Relaxed surfaces of ZrSc3As4 (P4/mmm)

Miller indices refer to the conventional cell with roughly a = 3.9 Å, c = 10.9 Å. A slab's termination, or an adsorbate's site, needn't be the most stable one. Unless it was free, the lattice is the bulk crystal's, which may come from another functional.

A (110) slab (16 As, 12 Sc and 4 Zr atoms), relaxed in r2SCAN:
32
Lattice="5.4664 0 0 0 10.9265 0 0 0 23.1995" pbc="T T F"
As 0 0 7.39
As 2.733 2.715 7.389
As 0 5.463 7.378
As 2.733 8.212 7.389
Sc 0 2.746 7.633
Sc 2.733 5.463 7.624
Sc 0 8.18 7.633
Zr 2.733 0 7.702
Zr 0 0 10.236
Sc 2.733 2.756 10.209
Sc 0 5.463 10.203
Sc 2.733 8.171 10.209
As 2.733 0 10.269
As 0 2.734 10.266
As 2.733 5.463 10.259
As 0 8.193 10.266
As 0 0 12.93
As 2.733 2.734 12.933
As 0 5.463 12.94
As 2.733 8.193 12.933
Zr 2.733 0 12.963
Sc 0 2.756 12.991
Sc 2.733 5.463 12.996
Sc 0 8.171 12.991
Zr 0 0 15.498
Sc 2.733 2.746 15.567
Sc 0 5.463 15.576
Sc 2.733 8.18 15.567
As 2.733 0 15.81
As 0 2.715 15.81
As 2.733 5.463 15.821
As 0 8.212 15.81

A (001) slab (4 As, 3 Sc and 1 Zr atoms), relaxed in r2SCAN with the first 4 atoms held:
8
Lattice="3.8653 0 0 0 3.8653 0 0 0 23.2091" pbc="T T F"
As 0 0 10.234
Sc 1.933 1.933 10.217
Zr 0 0 12.963
As 1.933 1.933 12.963
As 1.933 1.933 7.407
Sc 0 0 7.602
Sc 1.933 1.933 15.587
As 0 0 15.792
